Relaxed crystal structures

Ag2CdSiSeS3 (Pc), relaxed in r2SCAN+rVV10:
{"group": "Pn", "cell": {"a": 7.972, "b": 6.818, "c": 6.672, "beta": 90.86}, "sites": [["Ag", "2a", 0, 0.1676, 0], ["Ag", "2a", 0.216, 0.3192, 0.4626], ["Cd", "2a", 0.7559, 0.3096, 0.4795], ["Si", "2a", -0.0018, 0.8165, 0.5018], ["Se", "2a", -0.0133, 0.813, 0.1617], ["S", "2a", -0.0034, 0.1074, 0.6186], ["S", "2a", 0.2212, 0.6703, 0.6012], ["S", "2a", 0.7777, 0.6659, 0.5979]]}

Ag2CdSiSeS3 (Pc), relaxed in r2SCAN+rVV10:
{"group": "Pn", "cell": {"a": 7.927, "b": 6.929, "c": 6.623, "beta": 90.89}, "sites": [["Ag", "2a", 0, 0.1489, 0.01], ["Ag", "2a", 0.2606, 0.3226, 0.4529], ["Cd", "2a", 0.7612, 0.316, 0.4745], ["Si", "2a", 1.0085, 0.8082, 0.4811], ["S", "2a", 1.0072, 0.8115, 0.1599], ["Se", "2a", 1.0167, 0.1131, 0.6092], ["S", "2a", 0.2303, 0.6655, 0.592], ["S", "2a", 0.783, 0.6703, 0.5799]]}

Cd2GeS4 (I-4), relaxed in r2SCAN+rVV10:
{"group": "I-4", "cell": {"a": 5.467, "c": 10.92}, "sites": [["Ge", "2a", 0, 0, 0], ["Cd", "2b", 0, 0, 0.5], ["Cd", "2c", 0, 0.5, 0.25], ["S", "8g", 0.2506, 0.1971, 0.1269]]}
